Relaxed point defects in Bi4Ti9O18 (P-1)

Each is one defect in a periodic cell, named by the atoms that it adds and removes. Nearby atoms may have rearranged, and its site needn't be the most stable one. Unless it was free, the lattice is the bulk crystal's, which may come from another functional.

One O vacancy (Bi16O71Ti36), relaxed in PBEsol:
123
Lattice="-3.9187 -7.0192 0.013 -5.5431 7.0078 0.0345 0.7895 1.4244 -29.7842" pbc="T T T"
O -3.761 -3.275 -28.356
O -5.585 -0.98 -28.344
O -0.853 -0.951 -28.295
O -2.713 1.382 -28.275
O -4.572 3.716 -28.272
O -7.444 1.376 -28.23
Ti -2.845 -4.436 -27.303
Ti -4.668 -2.129 -27.291
Ti -6.49 0.18 -27.28
Ti -1.779 0.208 -27.258
Ti -3.637 2.555 -27.247
Ti -5.479 4.885 -27.226
O -3.22 -0.954 -26.669
O -0.297 1.364 -26.659
O -2.19 3.715 -26.669
O -5.112 1.396 -26.635
O -6.914 3.67 -26.634
O -4.038 6.099 -26.645
O -3.752 -3.286 -25.712
O -5.566 -0.974 -25.698
O -0.857 -0.981 -25.664
O -2.699 1.379 -25.647
O -4.543 3.74 -25.643
Ti -2.314 -2.147 -25.087
Ti -4.15 0.202 -25.07
Ti -5.983 2.552 -25.091
Ti -1.243 2.554 -25.081
Ti -3.079 4.903 -25.075
Ti -4.954 7.214 -25.092
O -0.225 1.45 -24.058
O -3.229 -0.977 -24.028
O -5.148 1.312 -24.032
O -6.991 3.643 -24.022
O -2.151 3.735 -24.03
O -3.931 6.124 -24.032
Bi -7.186 1.042 -21.268
Bi -2.459 1.051 -21.265
Bi -4.444 -2.573 -21.123
Bi -5.258 4.442 -21.11
Bi -4.796 -0.006 -19.574
Bi -0.052 0.006 -19.6
Bi -2.047 -3.619 -19.441
Bi -2.861 3.41 -19.425
O -4.239 -3.898 -16.608
O -6.084 -1.557 -16.597
O -1.353 -1.551 -16.621
O -7.938 0.771 -16.584
O -3.206 0.777 -16.608
O -5.051 3.116 -16.597
Ti -3.307 -5.064 -15.565
Ti -5.157 -2.729 -15.555
Ti -2.273 -0.387 -15.564
Ti -4.119 1.949 -15.554
Ti -7.004 -0.393 -15.54
Ti -5.969 4.285 -15.544
O -3.712 -1.56 -14.963
O -5.559 0.779 -14.95
O -0.828 0.784 -14.974
O -2.676 3.119 -14.961
O -4.524 5.454 -14.952
O -7.407 3.113 -14.938
O -4.224 -3.897 -13.972
O -6.072 -1.562 -13.962
O -1.341 -1.556 -13.986
O -3.189 0.778 -13.973
O -5.036 3.116 -13.961
O -7.92 0.773 -13.949
Ti -2.779 -2.728 -13.38
Ti -4.629 -0.392 -13.369
Ti -6.475 1.943 -13.36
Ti -1.744 1.949 -13.384
Ti -3.592 4.286 -13.369
Ti -5.441 6.621 -13.358
O -3.696 -1.559 -12.326
O -5.542 0.779 -12.315
O -0.812 0.785 -12.339
O -7.394 3.109 -12.303
O -2.663 3.115 -12.327
O -4.509 5.454 -12.315
Bi -5.814 -1.943 -9.492
Bi -1.083 -1.938 -9.516
Bi -3.877 1.47 -9.357
Bi -8.608 1.464 -9.334
Bi -3.417 -2.983 -7.808
Bi -4.229 4.031 -7.797
Bi -6.21 0.418 -7.653
Bi -1.479 0.424 -7.677
O -4.571 -4.71 -4.854
O -1.69 -2.373 -4.867
O -3.538 -0.036 -4.856
O -6.421 -2.379 -4.842
O -8.269 -0.041 -4.832
O -5.383 2.303 -4.845
Ti -3.642 -5.881 -3.81
Ti -5.489 -3.544 -3.796
Ti -7.336 -1.208 -3.788
Ti -2.606 -1.203 -3.812
Ti -4.454 1.133 -3.8
Ti -6.301 3.47 -3.786
O -4.044 -2.374 -3.213
O -5.893 -0.038 -3.201
O -1.163 -0.033 -3.225
O -7.741 2.297 -3.193
O -3.01 2.303 -3.216
O -4.856 4.64 -3.203
O -4.558 -4.714 -2.219
O -6.404 -2.379 -2.208
O -1.673 -2.373 -2.234
O -8.253 -0.042 -2.198
O -3.522 -0.036 -2.224
O -5.37 2.3 -2.211
Ti -3.113 -3.544 -1.621
Ti -4.96 -1.208 -1.608
Ti -6.807 1.128 -1.599
Ti -2.078 1.133 -1.621
Ti -3.925 3.47 -1.61
Ti -5.773 5.805 -1.599
O -4.023 -2.37 -0.585
O -5.879 -0.039 -0.571
O -1.149 -0.037 -0.595
O -7.726 2.295 -0.561
O -3.005 2.294 -0.586
O -4.845 4.637 -0.573
